Relaxed structures from a DFT study of O at the (11-21)[1-100] symmetric tilt grain boundary in hcp Ru

They can include metastable forms and reference structures, such as a clean host or a free molecule. Learned potentials proposed many of the starting structures, and made any amorphous part.

A slab (ORu160, net moment 2.3 μB), relaxed in r2SCAN with the first 28 atoms held:
161
Lattice="9.3673 0 0 -4.6836 8.9433 0 0 0 37.85" pbc="T T F"
Ru 1.324 0.808 16.659
Ru 6.008 0.808 16.659
Ru -1.018 5.279 16.659
Ru 3.666 5.279 16.659
Ru -0.171 2.824 17.26
Ru 4.512 2.824 17.26
Ru -2.513 7.295 17.26
Ru 2.17 7.295 17.26
Ru 3.639 0.375 17.881
Ru 8.323 0.375 17.881
Ru 1.298 4.847 17.881
Ru 5.981 4.847 17.881
Ru 2.342 2.521 18.608
Ru 7.025 2.521 18.608
Ru 0 6.993 18.608
Ru 4.683 6.993 18.608
Ru 1.017 0.392 19.326
Ru 5.701 0.392 19.326
Ru -1.324 4.863 19.326
Ru 3.359 4.863 19.326
Ru 0.151 2.844 19.934
Ru 4.834 2.844 19.934
Ru -2.191 7.316 19.934
Ru 2.492 7.316 19.934
Ru 3.34 0.829 20.549
Ru 8.024 0.829 20.549
Ru 0.998 5.301 20.549
Ru 5.682 5.301 20.549
Ru 1.372 4.046 6.497
Ru 6.055 4.048 6.491
Ru -0.968 8.522 6.496
Ru 3.712 8.518 6.491
Ru 2.156 1.635 7.053
Ru 6.84 1.633 7.056
Ru -0.187 6.11 7.053
Ru 4.498 6.102 7.056
Ru -0.948 3.681 7.613
Ru 3.724 3.683 7.615
Ru -3.292 8.152 7.61
Ru 1.383 8.154 7.612
Ru -0.177 1.218 8.22
Ru 4.504 1.221 8.225
Ru -2.518 5.69 8.223
Ru 2.161 5.693 8.223
Ru 1.352 3.26 8.921
Ru 6.035 3.259 8.921
Ru -0.988 7.732 8.923
Ru 3.693 7.73 8.921
Ru 2.141 0.817 9.545
Ru 6.823 0.817 9.546
Ru -0.202 5.289 9.545
Ru 4.482 5.289 9.546
Ru -0.976 2.84 10.199
Ru 3.707 2.84 10.201
Ru -3.318 7.311 10.199
Ru 1.365 7.312 10.2
Ru -0.197 0.406 10.84
Ru 4.487 0.407 10.841
Ru -2.539 4.877 10.84
Ru 2.144 4.878 10.841
Ru 1.363 2.434 11.5
Ru 6.047 2.434 11.499
Ru -0.978 6.906 11.5
Ru 3.706 6.906 11.498
Ru -0.194 4.467 12.13
Ru 4.49 4.467 12.131
Ru -2.536 8.939 12.13
Ru 2.148 8.939 12.13
Ru -0.98 2.031 12.766
Ru 3.703 2.031 12.766
Ru -3.322 6.503 12.766
Ru 1.361 6.503 12.766
Ru 2.146 4.063 13.412
Ru 6.83 4.062 13.412
Ru -0.196 8.534 13.412
Ru 4.487 8.534 13.412
Ru 1.364 1.619 14.065
Ru 6.048 1.619 14.065
Ru -0.978 6.091 14.065
Ru 3.706 6.091 14.065
Ru -0.199 3.651 14.715
Ru 4.484 3.651 14.716
Ru -2.541 8.122 14.716
Ru 2.143 8.122 14.716
Ru 3.701 1.198 15.354
Ru 8.384 1.198 15.355
Ru 1.359 5.67 15.355
Ru 6.043 5.67 15.354
Ru 2.178 3.226 15.995
Ru 6.861 3.226 15.995
Ru -0.164 7.698 15.995
Ru 4.519 7.698 15.995
Ru 2.49 3.248 21.213
Ru 7.174 3.248 21.213
Ru 0.148 7.719 21.212
Ru 4.832 7.719 21.211
Ru 0.961 1.221 21.85
Ru 5.645 1.222 21.849
Ru 3.304 5.693 21.849
Ru -1.38 5.693 21.85
Ru 0.178 3.672 22.488
Ru 4.861 3.672 22.487
Ru -2.165 8.143 22.487
Ru 2.52 8.144 22.486
Ru 3.299 1.641 23.141
Ru 7.982 1.641 23.145
Ru 0.957 6.112 23.14
Ru 5.639 6.112 23.143
Ru 2.518 4.082 23.79
Ru 7.201 4.082 23.791
Ru 0.175 8.553 23.788
Ru 4.859 8.553 23.793
Ru 0.959 2.053 24.434
Ru 5.641 2.054 24.436
Ru -1.385 6.523 24.435
Ru 3.3 6.525 24.436
Ru 2.515 0.021 25.074
Ru 7.196 0.022 25.073
Ru 0.173 4.49 25.075
Ru 4.857 4.491 25.078
Ru 3.301 2.455 25.717
Ru 7.985 2.455 25.716
Ru 0.957 6.927 25.715
Ru 5.643 6.928 25.718
Ru 0.175 0.422 26.347
Ru 4.861 0.423 26.35
Ru 2.518 4.897 26.35
Ru -2.165 4.895 26.36
Ru 0.953 2.869 27.009
Ru 5.642 2.872 27.008
Ru -1.386 7.344 27.008
Ru 3.297 7.339 27.005
Ru 2.514 0.834 27.648
Ru 0.176 5.3 27.648
Ru 7.202 0.832 27.661
Ru 4.863 5.3 27.66
Ru -1.382 3.288 28.321
Ru 3.293 3.277 28.311
Ru 0.952 7.745 28.296
Ru -3.732 7.757 28.307
Ru 0.149 1.248 28.926
Ru 4.851 1.25 28.925
Ru -2.184 5.72 28.945
Ru 2.507 5.722 28.923
Ru 0.997 3.684 29.579
Ru 5.668 3.675 29.639
Ru 3.317 8.138 29.623
Ru -1.373 8.156 29.604
Ru 7.197 1.622 30.195
Ru 2.527 1.661 30.237
Ru 0.176 6.117 30.229
Ru 4.886 6.138 30.233
Ru 3.306 4.095 30.789
Ru 0.948 8.542 30.781
Ru -3.719 8.583 30.794
Ru -1.409 4.074 30.879
Ru 0.228 2.047 31.384
Ru 4.844 2.016 31.36
Ru 2.521 6.505 31.363
Ru -2.163 6.552 31.366
O -0.651 3.278 32.466

A slab (ORu160, net moment 3.1 μB), relaxed in r2SCAN with the first 28 atoms held:
161
Lattice="9.3673 0 0 -4.6836 8.9433 0 0 0 37.85" pbc="T T F"
Ru 1.324 0.808 16.659
Ru 6.008 0.808 16.659
Ru -1.018 5.279 16.659
Ru 3.666 5.279 16.659
Ru -0.171 2.824 17.26
Ru 4.512 2.824 17.26
Ru -2.513 7.295 17.26
Ru 2.17 7.295 17.26
Ru 3.639 0.375 17.881
Ru 8.323 0.375 17.881
Ru 1.298 4.847 17.881
Ru 5.981 4.847 17.881
Ru 2.342 2.521 18.608
Ru 7.025 2.521 18.608
Ru 0 6.993 18.608
Ru 4.683 6.993 18.608
Ru 1.017 0.392 19.326
Ru 5.701 0.392 19.326
Ru -1.324 4.863 19.326
Ru 3.359 4.863 19.326
Ru 0.151 2.844 19.934
Ru 4.834 2.844 19.934
Ru -2.191 7.316 19.934
Ru 2.492 7.316 19.934
Ru 3.34 0.829 20.549
Ru 8.024 0.829 20.549
Ru 0.998 5.301 20.549
Ru 5.682 5.301 20.549
Ru 1.373 4.048 6.497
Ru 6.057 4.047 6.497
Ru -0.967 8.519 6.498
Ru 3.715 8.519 6.497
Ru 2.157 1.637 7.052
Ru 6.84 1.636 7.053
Ru -0.187 6.11 7.053
Ru 4.498 6.11 7.053
Ru -0.954 3.683 7.612
Ru 3.731 3.683 7.612
Ru -3.294 8.154 7.611
Ru 1.386 8.154 7.611
Ru -0.179 1.219 8.223
Ru 4.504 1.22 8.223
Ru -2.521 5.691 8.223
Ru 2.163 5.692 8.223
Ru 1.352 3.259 8.921
Ru 6.036 3.259 8.921
Ru -0.989 7.731 8.922
Ru 3.694 7.731 8.921
Ru 2.14 0.818 9.545
Ru 6.824 0.817 9.546
Ru -0.201 5.289 9.546
Ru 4.482 5.289 9.546
Ru -0.976 2.84 10.2
Ru 3.708 2.84 10.2
Ru -3.318 7.312 10.2
Ru 1.366 7.312 10.2
Ru -0.197 0.407 10.84
Ru 4.486 0.406 10.84
Ru -2.539 4.878 10.84
Ru 2.144 4.878 10.84
Ru 1.364 2.434 11.499
Ru 6.047 2.434 11.5
Ru -0.978 6.905 11.5
Ru 3.705 6.906 11.499
Ru -0.194 4.467 12.13
Ru 4.49 4.467 12.13
Ru -2.536 8.939 12.13
Ru 2.148 8.939 12.13
Ru -0.981 2.031 12.766
Ru 3.703 2.031 12.766
Ru -3.322 6.503 12.766
Ru 1.361 6.503 12.766
Ru 2.146 4.063 13.412
Ru 6.83 4.063 13.412
Ru -0.196 8.534 13.412
Ru 4.488 8.534 13.412
Ru 1.364 1.619 14.065
Ru 6.048 1.619 14.065
Ru -0.978 6.091 14.065
Ru 3.706 6.091 14.065
Ru -0.199 3.651 14.715
Ru 4.484 3.651 14.715
Ru -2.541 8.122 14.715
Ru 2.143 8.122 14.716
Ru 3.701 1.198 15.355
Ru 8.385 1.198 15.355
Ru 1.359 5.67 15.355
Ru 6.043 5.67 15.354
Ru 2.178 3.226 15.995
Ru 6.861 3.227 15.995
Ru -0.164 7.698 15.995
Ru 4.519 7.698 15.995
Ru 2.49 3.247 21.213
Ru 7.174 3.247 21.212
Ru 0.148 7.719 21.213
Ru 4.832 7.719 21.212
Ru -1.38 5.693 21.85
Ru 0.962 1.221 21.851
Ru 5.646 1.222 21.85
Ru 3.303 5.693 21.85
Ru 0.178 3.671 22.488
Ru 4.861 3.672 22.487
Ru -2.165 8.144 22.488
Ru 2.519 8.143 22.487
Ru 3.299 1.64 23.141
Ru 7.983 1.64 23.142
Ru 0.956 6.111 23.142
Ru 5.64 6.11 23.14
Ru 2.516 4.081 23.79
Ru 7.201 4.081 23.789
Ru 0.175 8.551 23.787
Ru 4.859 8.552 23.788
Ru 0.956 2.054 24.436
Ru 5.641 2.053 24.434
Ru -1.385 6.524 24.435
Ru 3.298 6.523 24.436
Ru 2.513 0.019 25.075
Ru 7.199 0.021 25.075
Ru 0.173 4.49 25.078
Ru 4.857 4.491 25.075
Ru 3.301 2.456 25.72
Ru 7.982 2.456 25.721
Ru 0.958 6.926 25.716
Ru 5.639 6.926 25.717
Ru 4.861 0.424 26.347
Ru 0.177 0.424 26.353
Ru -2.166 4.895 26.353
Ru 2.519 4.896 26.356
Ru 0.96 2.867 27.011
Ru 5.634 2.87 27.011
Ru -1.385 7.34 27.007
Ru 3.295 7.341 27.01
Ru 2.516 0.833 27.644
Ru 7.192 0.833 27.649
Ru 0.175 5.307 27.653
Ru 4.858 5.295 27.653
Ru -1.38 3.276 28.316
Ru 3.284 3.279 28.314
Ru -3.728 7.755 28.294
Ru 0.949 7.76 28.297
Ru 0.198 1.246 28.927
Ru 4.854 1.249 28.912
Ru -2.181 5.73 28.92
Ru 2.507 5.709 28.932
Ru 0.943 3.692 29.637
Ru 5.681 3.667 29.613
Ru -1.371 8.169 29.621
Ru 3.316 8.159 29.606
Ru 7.258 1.67 30.247
Ru 0.199 6.149 30.223
Ru 4.869 6.132 30.215
Ru 2.506 1.664 30.335
Ru -1.389 4.126 30.797
Ru 3.367 4.093 30.819
Ru -3.739 8.524 30.802
Ru 0.97 8.582 30.785
Ru 4.851 2.001 31.344
Ru 2.522 6.543 31.341
Ru 0.102 2.018 31.358
Ru -2.155 6.532 31.357
O 3.062 2.543 32.074

A slab (ORu160, net moment 4.4 μB), relaxed in r2SCAN with the first 28 atoms held:
161
Lattice="9.3673 0 0 -4.6836 8.9433 0 0 0 37.85" pbc="T T F"
Ru 1.324 0.808 16.659
Ru 6.008 0.808 16.659
Ru -1.018 5.279 16.659
Ru 3.666 5.279 16.659
Ru -0.171 2.824 17.26
Ru 4.512 2.824 17.26
Ru -2.513 7.295 17.26
Ru 2.17 7.295 17.26
Ru 3.639 0.375 17.881
Ru 8.323 0.375 17.881
Ru 1.298 4.847 17.881
Ru 5.981 4.847 17.881
Ru 2.342 2.521 18.608
Ru 7.025 2.521 18.608
Ru 0 6.993 18.608
Ru 4.683 6.993 18.608
Ru 1.017 0.392 19.326
Ru 5.701 0.392 19.326
Ru -1.324 4.863 19.326
Ru 3.359 4.863 19.326
Ru 0.151 2.844 19.934
Ru 4.834 2.844 19.934
Ru -2.191 7.316 19.934
Ru 2.492 7.316 19.934
Ru 3.34 0.829 20.549
Ru 8.024 0.829 20.549
Ru 0.998 5.301 20.549
Ru 5.682 5.301 20.549
Ru 1.373 4.048 6.497
Ru 6.057 4.047 6.497
Ru -0.969 8.519 6.497
Ru 3.715 8.519 6.497
Ru 2.156 1.637 7.053
Ru 6.84 1.637 7.053
Ru -0.186 6.109 7.053
Ru 4.498 6.109 7.053
Ru -0.953 3.683 7.612
Ru 3.729 3.683 7.612
Ru -3.296 8.154 7.612
Ru 1.388 8.154 7.612
Ru -0.179 1.22 8.223
Ru 4.505 1.22 8.223
Ru -2.521 5.691 8.223
Ru 2.163 5.691 8.223
Ru 1.352 3.259 8.921
Ru 6.036 3.259 8.921
Ru -0.989 7.731 8.921
Ru 3.694 7.731 8.921
Ru 2.14 0.817 9.546
Ru 6.824 0.817 9.546
Ru -0.201 5.289 9.546
Ru 4.482 5.289 9.546
Ru -0.976 2.84 10.2
Ru 3.708 2.84 10.2
Ru -3.318 7.312 10.2
Ru 1.366 7.312 10.2
Ru -0.197 0.406 10.84
Ru 4.486 0.407 10.84
Ru -2.539 4.878 10.84
Ru 2.144 4.878 10.84
Ru 1.364 2.434 11.5
Ru 6.047 2.434 11.5
Ru -0.978 6.905 11.5
Ru 3.705 6.905 11.5
Ru -0.194 4.467 12.13
Ru 4.49 4.467 12.13
Ru -2.536 8.939 12.13
Ru 2.148 8.939 12.13
Ru -0.981 2.031 12.766
Ru 3.703 2.031 12.766
Ru -3.322 6.503 12.766
Ru 1.361 6.503 12.766
Ru 2.146 4.063 13.412
Ru 6.83 4.063 13.412
Ru -0.196 8.534 13.412
Ru 4.487 8.534 13.412
Ru 1.364 1.619 14.065
Ru 6.048 1.619 14.065
Ru -0.978 6.091 14.065
Ru 3.706 6.091 14.065
Ru -0.199 3.651 14.716
Ru 4.484 3.651 14.716
Ru -2.541 8.122 14.716
Ru 2.143 8.122 14.716
Ru 3.701 1.198 15.354
Ru 8.385 1.198 15.355
Ru 1.359 5.67 15.354
Ru 6.043 5.67 15.354
Ru 2.177 3.227 15.995
Ru 6.861 3.226 15.995
Ru -0.164 7.698 15.995
Ru 4.519 7.698 15.995
Ru 2.49 3.247 21.212
Ru 7.174 3.248 21.212
Ru 0.148 7.719 21.213
Ru 4.831 7.718 21.209
Ru 5.646 1.221 21.849
Ru -1.381 5.693 21.85
Ru 3.304 5.693 21.849
Ru 0.96 1.221 21.852
Ru 0.177 3.672 22.487
Ru 4.861 3.671 22.486
Ru -2.165 8.144 22.488
Ru 2.52 8.144 22.488
Ru 3.299 1.64 23.142
Ru 7.982 1.64 23.142
Ru 0.957 6.111 23.141
Ru 5.639 6.112 23.143
Ru 2.518 4.081 23.79
Ru 7.201 4.081 23.789
Ru 0.175 8.552 23.789
Ru 4.859 8.555 23.793
Ru 0.958 2.054 24.433
Ru 5.642 2.054 24.434
Ru -1.385 6.524 24.438
Ru 3.3 6.524 24.436
Ru 2.514 0.02 25.075
Ru 7.196 0.019 25.074
Ru 0.172 4.492 25.075
Ru 4.856 4.49 25.077
Ru 3.299 2.454 25.719
Ru 7.984 2.456 25.715
Ru 0.959 6.927 25.715
Ru 5.643 6.927 25.712
Ru 4.861 0.422 26.347
Ru 0.18 0.423 26.351
Ru -2.165 4.894 26.355
Ru 2.52 4.897 26.352
Ru 0.958 2.875 27.008
Ru 5.636 2.867 27.009
Ru -1.388 7.341 27.01
Ru 3.295 7.34 27.007
Ru 2.518 0.837 27.664
Ru 7.196 0.836 27.66
Ru 0.18 5.302 27.653
Ru 4.864 5.3 27.652
Ru -1.384 3.27 28.301
Ru 3.291 3.284 28.316
Ru -3.73 7.751 28.31
Ru 0.945 7.752 28.304
Ru 0.148 1.235 28.873
Ru 4.847 1.249 28.929
Ru -2.18 5.716 28.924
Ru 2.504 5.731 28.927
Ru 0.977 3.669 29.636
Ru 5.662 3.664 29.63
Ru -1.372 8.152 29.634
Ru 3.317 8.151 29.607
Ru 2.525 1.665 30.238
Ru 7.264 1.677 30.245
Ru 0.199 6.138 30.233
Ru 4.89 6.141 30.232
Ru -1.383 4.092 30.779
Ru 3.316 4.106 30.789
Ru -3.739 8.587 30.774
Ru 0.971 8.564 30.789
Ru 4.848 2.02 31.356
Ru -2.167 6.493 31.355
Ru 2.541 6.527 31.352
Ru 0.212 2.088 31.508
O 0.333 2.187 33.184

A slab (ORu159, net moment 4.7 μB), relaxed in r2SCAN with the first 28 atoms held:
160
Lattice="9.3673 0 0 -4.6836 8.9433 0 0 0 37.85" pbc="T T F"
Ru 1.324 0.808 16.659
Ru 6.008 0.808 16.659
Ru -1.018 5.279 16.659
Ru 3.666 5.279 16.659
Ru -0.171 2.824 17.26
Ru 4.512 2.824 17.26
Ru -2.513 7.295 17.26
Ru 2.17 7.295 17.26
Ru 3.639 0.375 17.881
Ru 8.323 0.375 17.881
Ru 1.298 4.847 17.881
Ru 5.981 4.847 17.881
Ru 2.342 2.521 18.608
Ru 7.025 2.521 18.608
Ru 0 6.993 18.608
Ru 4.683 6.993 18.608
Ru 1.017 0.392 19.326
Ru 5.701 0.392 19.326
Ru -1.324 4.863 19.326
Ru 3.359 4.863 19.326
Ru 0.151 2.844 19.934
Ru 4.834 2.844 19.934
Ru -2.191 7.316 19.934
Ru 2.492 7.316 19.934
Ru 3.34 0.829 20.549
Ru 8.024 0.829 20.549
Ru 0.998 5.301 20.549
Ru 5.682 5.301 20.549
Ru 1.373 4.047 6.497
Ru 6.057 4.047 6.497
Ru -0.969 8.519 6.497
Ru 3.715 8.519 6.497
Ru 2.156 1.637 7.053
Ru 6.84 1.637 7.053
Ru -0.186 6.109 7.053
Ru 4.497 6.109 7.053
Ru -0.954 3.683 7.612
Ru 3.73 3.683 7.612
Ru -3.296 8.154 7.612
Ru 1.388 8.154 7.612
Ru -0.179 1.22 8.223
Ru 4.504 1.22 8.223
Ru -2.521 5.691 8.223
Ru 2.163 5.691 8.223
Ru 1.352 3.259 8.921
Ru 6.036 3.259 8.921
Ru -0.989 7.731 8.921
Ru 3.694 7.731 8.921
Ru 2.14 0.817 9.546
Ru 6.824 0.817 9.546
Ru -0.202 5.289 9.546
Ru 4.482 5.289 9.546
Ru -0.976 2.84 10.2
Ru 3.708 2.84 10.2
Ru -3.318 7.312 10.2
Ru 1.366 7.312 10.2
Ru -0.197 0.406 10.84
Ru 4.486 0.406 10.84
Ru -2.539 4.878 10.84
Ru 2.144 4.878 10.84
Ru 1.364 2.434 11.5
Ru 6.047 2.434 11.5
Ru -0.978 6.905 11.5
Ru 3.705 6.905 11.5
Ru -0.194 4.467 12.13
Ru 4.49 4.467 12.13
Ru -2.536 8.939 12.13
Ru 2.148 8.939 12.13
Ru -0.981 2.031 12.766
Ru 3.703 2.031 12.766
Ru -3.322 6.503 12.766
Ru 1.361 6.503 12.766
Ru 2.146 4.063 13.412
Ru 6.83 4.063 13.412
Ru -0.196 8.534 13.412
Ru 4.487 8.534 13.412
Ru 1.364 1.619 14.065
Ru 6.048 1.619 14.065
Ru -0.978 6.091 14.065
Ru 3.706 6.091 14.065
Ru -0.199 3.651 14.715
Ru 4.484 3.651 14.716
Ru -2.541 8.122 14.716
Ru 2.143 8.122 14.716
Ru 3.701 1.198 15.354
Ru 8.385 1.198 15.355
Ru 1.359 5.67 15.355
Ru 6.043 5.67 15.354
Ru 2.178 3.226 15.995
Ru 6.861 3.226 15.995
Ru -0.164 7.698 15.995
Ru 4.519 7.698 15.995
Ru 2.49 3.247 21.213
Ru 7.173 3.248 21.212
Ru 0.148 7.719 21.212
Ru 4.831 7.718 21.211
Ru -1.381 5.693 21.849
Ru 3.302 5.693 21.849
Ru 0.962 1.221 21.852
Ru 5.645 1.22 21.85
Ru 0.176 3.671 22.486
Ru 4.861 3.671 22.487
Ru -2.163 8.145 22.492
Ru 2.519 8.144 22.487
Ru 3.298 1.641 23.143
Ru 7.982 1.639 23.142
Ru 0.957 6.112 23.141
Ru 5.64 6.114 23.146
Ru 2.518 4.08 23.789
Ru 7.201 4.08 23.785
Ru 0.174 8.553 23.794
Ru 4.857 8.556 23.792
Ru 0.955 2.049 24.439
Ru 5.642 2.052 24.434
Ru -1.382 6.522 24.435
Ru 3.301 6.527 24.433
Ru 2.516 0.02 25.077
Ru 7.197 0.016 25.073
Ru 0.175 4.491 25.077
Ru 4.853 4.491 25.075
Ru 3.298 2.45 25.719
Ru 7.983 2.454 25.709
Ru 0.958 6.929 25.716
Ru 5.644 6.933 25.709
Ru 4.856 0.425 26.349
Ru -2.169 4.89 26.342
Ru 2.516 4.899 26.345
Ru 0.179 0.43 26.38
Ru 0.964 2.87 27.015
Ru 5.631 2.867 27.012
Ru -1.383 7.328 27.01
Ru 3.302 7.341 27.004
Ru 7.2 0.825 27.649
Ru 0.182 5.296 27.65
Ru 4.864 5.311 27.643
Ru 2.517 0.838 27.681
Ru -1.38 3.262 28.27
Ru 3.304 3.287 28.297
Ru -3.724 7.752 28.316
Ru 0.94 7.753 28.315
Ru 0.142 1.246 28.922
Ru -2.171 5.683 28.924
Ru 2.508 5.729 28.92
Ru 4.821 1.258 28.98
Ru 0.967 3.68 29.61
Ru 5.645 3.697 29.597
Ru -1.354 8.101 29.597
Ru 3.322 8.161 29.622
Ru 7.174 1.665 30.159
Ru 0.208 6.114 30.239
Ru 4.871 6.138 30.23
Ru 2.555 1.67 30.275
Ru -1.362 4.067 30.73
Ru 3.299 4.117 30.78
Ru -3.739 8.571 30.819
Ru 0.958 8.556 30.808
Ru -2.146 6.475 31.337
Ru 4.93 2.089 31.375
Ru 2.532 6.505 31.358
O 1.65 0.976 31.863

A slab (ORu160, net moment 1.3 μB), relaxed in r2SCAN with the first 28 atoms held:
161
Lattice="9.3673 0 0 -4.6836 8.9433 0 0 0 37.85" pbc="T T F"
Ru 1.324 0.808 16.659
Ru 6.008 0.808 16.659
Ru -1.018 5.279 16.659
Ru 3.666 5.279 16.659
Ru -0.171 2.824 17.26
Ru 4.512 2.824 17.26
Ru -2.513 7.295 17.26
Ru 2.17 7.295 17.26
Ru 3.639 0.375 17.881
Ru 8.323 0.375 17.881
Ru 1.298 4.847 17.881
Ru 5.981 4.847 17.881
Ru 2.342 2.521 18.608
Ru 7.025 2.521 18.608
Ru 0 6.993 18.608
Ru 4.683 6.993 18.608
Ru 1.017 0.392 19.326
Ru 5.701 0.392 19.326
Ru -1.324 4.863 19.326
Ru 3.359 4.863 19.326
Ru 0.151 2.844 19.934
Ru 4.834 2.844 19.934
Ru -2.191 7.316 19.934
Ru 2.492 7.316 19.934
Ru 3.34 0.829 20.549
Ru 8.024 0.829 20.549
Ru 0.998 5.301 20.549
Ru 5.682 5.301 20.549
Ru 1.373 4.047 6.497
Ru 6.057 4.047 6.497
Ru -0.968 8.519 6.497
Ru 3.715 8.519 6.497
Ru 2.156 1.637 7.053
Ru 6.84 1.637 7.053
Ru -0.186 6.109 7.053
Ru 4.498 6.109 7.053
Ru -0.954 3.683 7.612
Ru 3.73 3.683 7.612
Ru -3.296 8.154 7.612
Ru 1.388 8.154 7.612
Ru -0.179 1.22 8.223
Ru 4.505 1.22 8.223
Ru -2.521 5.691 8.223
Ru 2.163 5.691 8.223
Ru 1.352 3.259 8.921
Ru 6.036 3.259 8.921
Ru -0.989 7.731 8.921
Ru 3.694 7.731 8.921
Ru 2.14 0.817 9.546
Ru 6.824 0.817 9.546
Ru -0.202 5.289 9.546
Ru 4.482 5.289 9.546
Ru -0.976 2.84 10.2
Ru 3.708 2.84 10.2
Ru -3.318 7.312 10.2
Ru 1.366 7.312 10.2
Ru -0.197 0.406 10.84
Ru 4.486 0.406 10.84
Ru -2.539 4.878 10.84
Ru 2.144 4.878 10.84
Ru 1.364 2.434 11.499
Ru 6.047 2.434 11.5
Ru -0.978 6.905 11.5
Ru 3.705 6.905 11.5
Ru -0.194 4.467 12.13
Ru 4.49 4.467 12.13
Ru -2.536 8.939 12.13
Ru 2.148 8.939 12.13
Ru -0.981 2.031 12.766
Ru 3.703 2.031 12.766
Ru -3.322 6.503 12.766
Ru 1.361 6.503 12.766
Ru 2.146 4.063 13.412
Ru 6.83 4.063 13.412
Ru -0.196 8.534 13.412
Ru 4.488 8.534 13.412
Ru 1.364 1.619 14.065
Ru 6.048 1.619 14.065
Ru -0.978 6.091 14.065
Ru 3.706 6.091 14.065
Ru -0.199 3.651 14.715
Ru 4.484 3.651 14.715
Ru -2.541 8.122 14.715
Ru 2.143 8.122 14.716
Ru 3.701 1.198 15.355
Ru 8.385 1.198 15.355
Ru 1.359 5.67 15.355
Ru 6.043 5.67 15.354
Ru 2.178 3.226 15.995
Ru 6.861 3.227 15.995
Ru -0.164 7.698 15.995
Ru 4.519 7.698 15.995
Ru 2.49 3.247 21.213
Ru 7.174 3.247 21.212
Ru 0.148 7.72 21.213
Ru 4.832 7.719 21.213
Ru -1.381 5.693 21.85
Ru 0.962 1.222 21.851
Ru 5.645 1.222 21.85
Ru 3.303 5.693 21.85
Ru 0.178 3.672 22.488
Ru 4.861 3.672 22.487
Ru -2.165 8.144 22.488
Ru 2.519 8.143 22.487
Ru 3.299 1.64 23.141
Ru 7.982 1.64 23.142
Ru 0.956 6.111 23.142
Ru 5.64 6.111 23.14
Ru 2.516 4.081 23.79
Ru 7.201 4.081 23.789
Ru 0.175 8.552 23.787
Ru 4.859 8.552 23.789
Ru 0.956 2.055 24.436
Ru 5.64 2.053 24.434
Ru -1.385 6.524 24.435
Ru 3.298 6.523 24.436
Ru 2.513 0.02 25.075
Ru 7.198 0.022 25.075
Ru 0.172 4.49 25.078
Ru 4.857 4.492 25.075
Ru 3.301 2.457 25.72
Ru 7.982 2.457 25.721
Ru 0.958 6.927 25.716
Ru 5.639 6.927 25.717
Ru 4.861 0.425 26.348
Ru 0.176 0.424 26.353
Ru -2.166 4.896 26.352
Ru 2.519 4.896 26.356
Ru 0.96 2.868 27.011
Ru 5.634 2.871 27.011
Ru -1.385 7.34 27.007
Ru 3.295 7.341 27.01
Ru 2.516 0.834 27.645
Ru 7.192 0.833 27.65
Ru 0.175 5.308 27.653
Ru 4.858 5.296 27.653
Ru -1.381 3.277 28.316
Ru 3.284 3.28 28.314
Ru -3.729 7.756 28.294
Ru 0.948 7.761 28.297
Ru 0.198 1.246 28.928
Ru 4.854 1.25 28.912
Ru -2.183 5.731 28.921
Ru 2.506 5.71 28.933
Ru 0.943 3.693 29.638
Ru 5.682 3.668 29.614
Ru -1.371 8.171 29.62
Ru 3.315 8.159 29.608
Ru 7.258 1.67 30.247
Ru 0.2 6.148 30.223
Ru 4.869 6.134 30.213
Ru 2.506 1.664 30.336
Ru -1.388 4.127 30.796
Ru 3.367 4.092 30.819
Ru -3.74 8.524 30.802
Ru 0.969 8.583 30.785
Ru 4.852 2.004 31.344
Ru 2.523 6.539 31.341
Ru 0.103 2.018 31.359
Ru -2.154 6.534 31.356
O 3.064 2.544 32.075
